Relaxed structures from a DFT study of B2H6 adsorbed on α-quartz SiO2(0001) with 9.7 geminal silanols per nm²

They can include metastable forms and reference structures, such as a clean host or a free molecule. Learned potentials proposed many of the starting structures, and made any amorphous part.

A slab (B2H34O84Si35), relaxed in r2SCAN+rVV10 with the first 56 atoms held:
155
Lattice="12.8783 0 0 -6.4392 11.153 0 0 0 30" pbc="T T F"
O 4.898 0.035 5
H 0.004 0.703 5.009
O 0.299 1.628 5
H 8.283 2.296 5.009
O 8.578 3.221 5
H 3.683 3.89 5.009
O 3.978 4.815 5
H -0.916 5.483 5.009
O -0.621 6.408 5
H 7.363 7.076 5.009
O 7.658 8.001 5
H 2.764 8.669 5.009
O 3.058 9.595 5
H -1.836 10.263 5.009
H 6.634 0.006 5.192
H 2.035 1.599 5.192
H 10.314 3.192 5.192
H 5.714 4.786 5.192
H 1.115 6.379 5.192
H -3.485 7.972 5.192
H 4.794 9.565 5.192
O 7.541 0.274 5.441
O 2.942 1.867 5.441
O -1.658 3.46 5.441
O 6.621 5.053 5.441
O 2.022 6.647 5.441
O -2.578 8.24 5.441
O 5.701 9.833 5.441
Si 4.106 0.968 6.098
Si -0.493 2.562 6.098
Si 7.786 4.155 6.098
Si 3.187 5.748 6.098
Si -1.413 7.341 6.098
Si 6.866 8.935 6.098
Si 2.267 10.528 6.098
O 9.677 0.513 6.697
O 5.077 2.107 6.697
O 0.478 3.7 6.697
O 8.757 5.293 6.697
O 4.157 6.887 6.697
O -0.442 8.48 6.697
O -5.042 10.073 6.697
O -0.869 1.538 7.291
O 7.41 3.131 7.291
O 2.81 4.724 7.291
O -1.789 6.317 7.291
O 6.49 7.911 7.291
O 1.891 9.504 7.291
O -2.709 11.097 7.291
Si 10.744 0.739 7.89
Si 6.144 2.333 7.89
Si 1.545 3.926 7.89
Si -3.054 5.519 7.89
Si 5.224 7.113 7.89
Si 0.625 8.706 7.89
Si -3.974 10.299 7.89
O 6.621 0.914 8.482
O 2.017 2.506 8.485
O 10.297 4.099 8.486
O 5.696 5.693 8.485
O 1.097 7.286 8.485
O -3.502 8.879 8.486
O 4.778 10.472 8.485
O 10.066 1.574 9.095
O 5.466 3.167 9.097
O 0.866 4.761 9.095
O 9.146 6.354 9.095
O 4.544 7.947 9.095
O -0.052 9.542 9.096
O -4.651 11.134 9.096
Si 1.75 1.476 9.7
Si 10.028 3.068 9.699
Si 5.427 4.662 9.699
Si 0.828 6.255 9.7
Si -3.772 7.848 9.7
Si 4.504 9.441 9.698
Si -0.089 11.037 9.697
O 4.897 0.097 10.369
O 0.298 1.683 10.377
O 8.575 3.275 10.375
O 3.976 4.869 10.377
O -0.622 6.467 10.381
O 7.654 8.056 10.375
O 3.052 9.65 10.371
O 7.49 0.121 10.819
O 2.893 1.717 10.817
O -1.708 3.305 10.818
O 6.571 4.899 10.816
O 1.973 6.492 10.817
O -2.63 8.085 10.82
O 5.645 9.675 10.819
Si 4.189 1.031 11.483
Si -0.409 2.625 11.486
Si 7.869 4.218 11.483
Si 3.269 5.81 11.486
Si -1.332 7.407 11.49
Si 6.943 8.995 11.484
Si 2.349 10.591 11.483
O 9.861 0.531 11.986
O 5.257 2.121 12.002
O 0.659 3.72 11.99
O 8.939 5.313 11.986
O 4.339 6.905 11.989
O -0.267 8.505 11.998
O -4.872 10.095 11.989
O 3.735 0.187 12.783
O -0.859 1.797 12.799
O 7.419 3.392 12.797
O 2.819 4.984 12.799
O -1.782 6.576 12.801
O 6.498 8.167 12.799
O 1.902 9.761 12.796
Si 10.77 0.889 13.281
Si 6.174 2.483 13.29
Si 1.572 4.075 13.284
Si -3.031 5.668 13.283
Si 5.249 7.261 13.284
Si 0.653 8.858 13.287
Si -3.952 10.441 13.278
O 6.926 1.236 13.996
O 2.314 2.825 13.992
O -2.291 4.417 13.993
O 5.988 6.012 13.997
O 1.392 7.604 13.992
O -3.222 9.189 13.995
O 5.074 10.793 13.993
H 6.513 0.372 14.197
H 1.905 1.962 14.196
H 10.178 3.549 14.181
H 5.581 5.142 14.185
H 0.982 6.737 14.183
H -3.629 8.318 14.174
H 4.665 9.924 14.181
O 1.565 0.179 14.3
H 8.888 1.588 14.278
O 9.843 1.783 14.29
H 4.311 3.167 14.331
O 5.259 3.386 14.302
H -0.306 4.776 14.287
O 0.647 4.971 14.294
H 7.966 6.364 14.281
O 8.919 6.562 14.291
H 3.372 7.965 14.286
O 4.325 8.161 14.292
H -1.207 9.57 14.329
O -0.254 9.762 14.305
H -5.831 11.149 14.273
H 4.338 0.69 15.399
B 3.849 0.672 16.484
H -3.357 10.766 16.582
H 3.273 1.617 16.915
H -1.856 9.441 16.97
H 4.757 0.286 17.353
B -2.439 10.366 17.435
H -2.92 10.325 18.521

A slab (B2H34O84Si35), relaxed in r2SCAN+rVV10 with the first 56 atoms held:
155
Lattice="12.8783 0 0 -6.4392 11.153 0 0 0 30" pbc="T T F"
O 4.898 0.035 5
H 0.004 0.703 5.009
O 0.299 1.628 5
H 8.283 2.296 5.009
O 8.578 3.221 5
H 3.683 3.89 5.009
O 3.978 4.815 5
H -0.916 5.483 5.009
O -0.621 6.408 5
H 7.363 7.076 5.009
O 7.658 8.001 5
H 2.764 8.669 5.009
O 3.058 9.595 5
H -1.836 10.263 5.009
H 6.634 0.006 5.192
H 2.035 1.599 5.192
H 10.314 3.192 5.192
H 5.714 4.786 5.192
H 1.115 6.379 5.192
H -3.485 7.972 5.192
H 4.794 9.565 5.192
O 7.541 0.274 5.441
O 2.942 1.867 5.441
O -1.658 3.46 5.441
O 6.621 5.053 5.441
O 2.022 6.647 5.441
O -2.578 8.24 5.441
O 5.701 9.833 5.441
Si 4.106 0.968 6.098
Si -0.493 2.562 6.098
Si 7.786 4.155 6.098
Si 3.187 5.748 6.098
Si -1.413 7.341 6.098
Si 6.866 8.935 6.098
Si 2.267 10.528 6.098
O 9.677 0.513 6.697
O 5.077 2.107 6.697
O 0.478 3.7 6.697
O 8.757 5.293 6.697
O 4.157 6.887 6.697
O -0.442 8.48 6.697
O -5.042 10.073 6.697
O -0.869 1.538 7.291
O 7.41 3.131 7.291
O 2.81 4.724 7.291
O -1.789 6.317 7.291
O 6.49 7.911 7.291
O 1.891 9.504 7.291
O -2.709 11.097 7.291
Si 10.744 0.739 7.89
Si 6.144 2.333 7.89
Si 1.545 3.926 7.89
Si -3.054 5.519 7.89
Si 5.224 7.113 7.89
Si 0.625 8.706 7.89
Si -3.974 10.299 7.89
O 6.616 0.913 8.486
O 2.017 2.506 8.486
O 10.296 4.099 8.484
O 5.701 5.693 8.482
O 1.097 7.286 8.485
O -3.502 8.879 8.486
O 4.777 10.472 8.485
O 10.063 1.573 9.094
O 5.467 3.169 9.095
O 0.868 4.761 9.096
O 9.146 6.354 9.095
O 4.546 7.946 9.097
O -0.054 9.542 9.095
O -4.652 11.134 9.095
Si 1.747 1.475 9.7
Si 10.023 3.067 9.697
Si 5.429 4.664 9.697
Si 0.829 6.256 9.7
Si -3.772 7.848 9.699
Si 4.507 9.441 9.699
Si -0.093 11.036 9.7
O 4.896 0.094 10.38
O 0.294 1.682 10.375
O 8.57 3.276 10.37
O 3.976 4.878 10.368
O -0.623 6.463 10.376
O 7.654 8.054 10.375
O 3.055 9.649 10.375
O 7.49 0.119 10.818
O 2.888 1.712 10.82
O -1.716 3.301 10.819
O 6.569 4.9 10.819
O 1.972 6.497 10.817
O -2.629 8.084 10.819
O 5.65 9.678 10.818
Si 4.186 1.033 11.489
Si -0.417 2.622 11.484
Si 7.867 4.217 11.483
Si 3.268 5.81 11.483
Si -1.33 7.404 11.485
Si 6.948 8.997 11.484
Si 2.348 10.59 11.485
O 9.857 0.531 11.989
O 5.251 2.131 11.998
O 0.646 3.722 11.988
O 8.94 5.309 11.986
O 4.335 6.9 12.003
O -0.262 8.5 11.99
O -4.86 10.092 11.986
O 3.736 0.202 12.801
O -0.862 1.793 12.798
O 7.42 3.387 12.796
O 2.814 4.965 12.781
O -1.78 6.575 12.799
O 6.498 8.17 12.798
O 1.899 9.762 12.798
Si 10.767 0.888 13.284
Si 6.171 2.484 13.287
Si 1.567 4.067 13.278
Si -3.029 5.668 13.281
Si 5.253 7.262 13.29
Si 0.651 8.854 13.284
Si -3.952 10.447 13.282
O 6.911 1.231 13.992
O 2.297 2.815 13.993
O -2.287 4.419 13.993
O 6.003 6.015 13.998
O 1.393 7.603 13.992
O -3.212 9.196 13.993
O 5.068 10.792 13.997
H 6.502 0.363 14.182
H 1.89 1.944 14.174
H 10.182 3.55 14.181
H 5.592 5.15 14.196
H 0.983 6.74 14.193
H -3.621 8.328 14.182
H 4.661 9.922 14.185
O 1.559 0.188 14.291
H 8.89 1.591 14.285
O 9.843 1.787 14.291
H 4.311 3.195 14.327
O 5.264 3.388 14.304
H -0.312 4.774 14.273
O 0.644 4.958 14.3
H 7.968 6.368 14.278
O 8.922 6.563 14.289
H 3.391 7.947 14.332
O 4.339 8.166 14.302
H -1.226 9.556 14.287
O -0.273 9.751 14.293
H -5.834 11.144 14.281
H 3.414 5.47 15.399
B 2.939 5.452 16.49
H 2.156 4.405 16.596
H 2.384 6.403 16.935
H 3.643 3.055 16.954
H 3.853 5.048 17.343
B 3.081 3.986 17.431
H 2.616 3.947 18.524

A slab (B2H34O84Si35), relaxed in r2SCAN+rVV10 with the first 56 atoms held:
155
Lattice="12.8783 0 0 -6.4392 11.153 0 0 0 30" pbc="T T F"
O 4.898 0.035 5
H 0.004 0.703 5.009
O 0.299 1.628 5
H 8.283 2.296 5.009
O 8.578 3.221 5
H 3.683 3.89 5.009
O 3.978 4.815 5
H -0.916 5.483 5.009
O -0.621 6.408 5
H 7.363 7.076 5.009
O 7.658 8.001 5
H 2.764 8.669 5.009
O 3.058 9.595 5
H -1.836 10.263 5.009
H 6.634 0.006 5.192
H 2.035 1.599 5.192
H 10.314 3.192 5.192
H 5.714 4.786 5.192
H 1.115 6.379 5.192
H -3.485 7.972 5.192
H 4.794 9.565 5.192
O 7.541 0.274 5.441
O 2.942 1.867 5.441
O -1.658 3.46 5.441
O 6.621 5.053 5.441
O 2.022 6.647 5.441
O -2.578 8.24 5.441
O 5.701 9.833 5.441
Si 4.106 0.968 6.098
Si -0.493 2.562 6.098
Si 7.786 4.155 6.098
Si 3.187 5.748 6.098
Si -1.413 7.341 6.098
Si 6.866 8.935 6.098
Si 2.267 10.528 6.098
O 9.677 0.513 6.697
O 5.077 2.107 6.697
O 0.478 3.7 6.697
O 8.757 5.293 6.697
O 4.157 6.887 6.697
O -0.442 8.48 6.697
O -5.042 10.073 6.697
O -0.869 1.538 7.291
O 7.41 3.131 7.291
O 2.81 4.724 7.291
O -1.789 6.317 7.291
O 6.49 7.911 7.291
O 1.891 9.504 7.291
O -2.709 11.097 7.291
Si 10.744 0.739 7.89
Si 6.144 2.333 7.89
Si 1.545 3.926 7.89
Si -3.054 5.519 7.89
Si 5.224 7.113 7.89
Si 0.625 8.706 7.89
Si -3.974 10.299 7.89
O 6.616 0.913 8.485
O 2.017 2.506 8.486
O 10.296 4.099 8.486
O 5.696 5.693 8.484
O 1.102 7.286 8.482
O -3.502 8.879 8.484
O 4.778 10.473 8.486
O 10.066 1.574 9.095
O 5.463 3.167 9.094
O 0.868 4.762 9.095
O 9.147 6.354 9.096
O 4.546 7.947 9.095
O -0.053 9.54 9.096
O -4.653 11.134 9.095
Si 1.747 1.475 9.7
Si 10.026 3.068 9.7
Si 5.423 4.661 9.697
Si 0.83 6.257 9.697
Si -3.77 7.849 9.7
Si 4.507 9.441 9.7
Si -0.093 11.034 9.699
O 4.894 0.088 10.375
O 0.297 1.687 10.38
O 8.573 3.276 10.375
O 3.97 4.869 10.371
O -0.623 6.47 10.368
O 7.656 8.056 10.376
O 3.055 9.649 10.375
O 7.489 0.119 10.818
O 2.891 1.712 10.818
O -1.711 3.305 10.82
O 6.564 4.895 10.819
O 1.97 6.493 10.819
O -2.627 8.09 10.817
O 5.65 9.677 10.819
Si 4.188 1.029 11.485
Si -0.413 2.627 11.489
Si 7.862 4.215 11.483
Si 3.268 5.81 11.483
Si -1.331 7.404 11.483
Si 6.949 8.998 11.485
Si 2.348 10.591 11.484
O 9.858 0.533 11.986
O 5.258 2.124 11.989
O 0.652 3.724 11.998
O 8.925 5.315 11.989
O 4.341 6.903 11.986
O -0.264 8.494 12.003
O -4.861 10.093 11.99
O 3.739 0.202 12.799
O -0.863 1.795 12.801
O 7.417 3.386 12.798
O 2.821 4.981 12.796
O -1.785 6.559 12.782
O 6.5 8.168 12.798
O 1.899 9.764 12.797
Si 10.767 0.887 13.283
Si 6.167 2.481 13.284
Si 1.571 4.077 13.287
Si -3.032 5.66 13.278
Si 5.25 7.261 13.281
Si 0.654 8.855 13.29
Si -3.948 10.447 13.284
O 6.908 1.232 13.997
O 2.311 2.824 13.993
O -2.3 4.407 13.992
O 5.993 6.012 13.993
O 1.405 7.608 13.997
O -3.207 9.196 13.991
O 5.067 10.789 13.993
H 6.501 0.362 14.185
H 1.902 1.956 14.183
H 10.171 3.537 14.175
H 5.584 5.143 14.181
H 0.993 6.743 14.196
H -3.616 8.333 14.194
H 4.658 9.921 14.181
O 1.567 0.191 14.294
H 8.885 1.585 14.282
O 9.839 1.781 14.291
H 4.29 3.185 14.284
O 5.244 3.381 14.291
H -0.289 4.788 14.327
O 0.664 4.982 14.304
H 7.968 6.366 14.274
O 8.925 6.549 14.302
H 3.369 7.961 14.278
O 4.323 8.156 14.289
H -1.207 9.54 14.333
O -0.259 9.759 14.302
H -5.826 11.149 14.287
H -1.177 7.076 15.397
B -1.656 7.063 16.486
H -2.445 6.021 16.589
H -2.207 8.019 16.928
H -0.97 4.662 16.961
H -0.746 6.654 17.34
B -1.528 5.599 17.432
H -1.998 5.569 18.523

A slab (B2H34O84Si35), relaxed in r2SCAN+rVV10 with the first 56 atoms held:
155
Lattice="12.8783 0 0 -6.4392 11.153 0 0 0 30" pbc="T T F"
O 4.898 0.035 5
H 0.004 0.703 5.009
O 0.299 1.628 5
H 8.283 2.296 5.009
O 8.578 3.221 5
H 3.683 3.89 5.009
O 3.978 4.815 5
H -0.916 5.483 5.009
O -0.621 6.408 5
H 7.363 7.076 5.009
O 7.658 8.001 5
H 2.764 8.669 5.009
O 3.058 9.595 5
H -1.836 10.263 5.009
H 6.634 0.006 5.192
H 2.035 1.599 5.192
H 10.314 3.192 5.192
H 5.714 4.786 5.192
H 1.115 6.379 5.192
H -3.485 7.972 5.192
H 4.794 9.565 5.192
O 7.541 0.274 5.441
O 2.942 1.867 5.441
O -1.658 3.46 5.441
O 6.621 5.053 5.441
O 2.022 6.647 5.441
O -2.578 8.24 5.441
O 5.701 9.833 5.441
Si 4.106 0.968 6.098
Si -0.493 2.562 6.098
Si 7.786 4.155 6.098
Si 3.187 5.748 6.098
Si -1.413 7.341 6.098
Si 6.866 8.935 6.098
Si 2.267 10.528 6.098
O 9.677 0.513 6.697
O 5.077 2.107 6.697
O 0.478 3.7 6.697
O 8.757 5.293 6.697
O 4.157 6.887 6.697
O -0.442 8.48 6.697
O -5.042 10.073 6.697
O -0.869 1.538 7.291
O 7.41 3.131 7.291
O 2.81 4.724 7.291
O -1.789 6.317 7.291
O 6.49 7.911 7.291
O 1.891 9.504 7.291
O -2.709 11.097 7.291
Si 10.744 0.739 7.89
Si 6.144 2.333 7.89
Si 1.545 3.926 7.89
Si -3.054 5.519 7.89
Si 5.224 7.113 7.89
Si 0.625 8.706 7.89
Si -3.974 10.299 7.89
O 6.616 0.913 8.485
O 2.022 2.506 8.482
O 10.297 4.099 8.484
O 5.696 5.693 8.484
O 1.096 7.285 8.485
O -3.502 8.88 8.487
O 4.777 10.472 8.485
O 10.067 1.575 9.096
O 5.465 3.167 9.095
O 0.867 4.76 9.097
O 9.145 6.355 9.095
O 4.546 7.947 9.096
O -0.055 9.54 9.094
O -4.651 11.135 9.095
Si 1.75 1.477 9.697
Si 10.028 3.069 9.699
Si 5.425 4.662 9.698
Si 0.827 6.254 9.699
Si -3.771 7.848 9.701
Si 4.507 9.442 9.7
Si -0.095 11.034 9.698
O 4.892 0.089 10.373
O 0.298 1.691 10.369
O 8.575 3.277 10.375
O 3.973 4.869 10.373
O -0.625 6.46 10.377
O 7.657 8.06 10.38
O 3.054 9.649 10.374
O 7.485 0.116 10.819
O 2.891 1.714 10.819
O -1.707 3.31 10.818
O 6.568 4.898 10.817
O 1.97 6.492 10.818
O -2.628 8.083 10.819
O 5.649 9.679 10.819
Si 4.188 1.031 11.484
Si -0.411 2.625 11.483
Si 7.867 4.22 11.482
Si 3.268 5.812 11.483
Si -1.331 7.4 11.487
Si 6.947 9.001 11.489
Si 2.345 10.589 11.484
O 9.849 0.534 11.988
O 5.262 2.124 11.986
O 0.656 3.716 12.002
O 8.934 5.318 11.984
O 4.338 6.907 11.986
O -0.261 8.495 11.991
O -4.866 10.098 11.997
O 3.74 0.204 12.798
O -0.865 1.782 12.783
O 7.421 3.39 12.797
O 2.82 4.983 12.797
O -1.781 6.572 12.8
O 6.495 8.17 12.801
O 1.898 9.76 12.798
Si 10.768 0.88 13.279
Si 6.172 2.482 13.28
Si 1.575 4.075 13.289
Si -3.034 5.668 13.28
Si 5.247 7.261 13.283
Si 0.649 8.855 13.285
Si -3.949 10.452 13.287
O 6.915 1.233 13.991
O 2.325 2.827 13.995
O -2.307 4.41 13.991
O 5.989 6.01 13.991
O 1.39 7.608 14
O -3.208 9.2 13.994
O 5.063 10.781 13.989
H 10.162 3.535 14.144
H 6.506 0.365 14.18
H 1.914 1.961 14.192
H 5.579 5.143 14.181
H 0.983 6.738 14.189
H -3.617 8.332 14.183
H 4.652 9.916 14.183
H 0.626 0.013 14.321
O 1.581 0.201 14.304
H 8.886 1.581 14.272
O 9.84 1.778 14.291
H 4.292 3.181 14.279
O 5.246 3.376 14.29
H -0.282 4.763 14.341
O 0.665 4.981 14.303
H 7.97 6.373 14.286
O 8.924 6.569 14.29
H 3.366 7.957 14.284
O 4.32 8.153 14.293
H -1.229 9.56 14.284
O -0.275 9.757 14.29
H -0.27 2.346 15.398
B -0.704 2.206 16.497
H 11.046 2.868 16.592
H -0.994 4.701 16.904
H 12.039 1.127 16.975
H -0.013 2.962 17.319
B -1.14 3.634 17.406
H -1.574 3.513 18.506
